Relaxed crystal structures

Sc2Fe (I4/m), no spin, relaxed in r2SCAN:
{"group": "I4/m", "cell": {"a": 6.427, "c": 5.484}, "sites": [["Sc", "8h", 0.1608, 0.3074, 0], ["Fe", "4e", 0, 0, 0.3022]]}
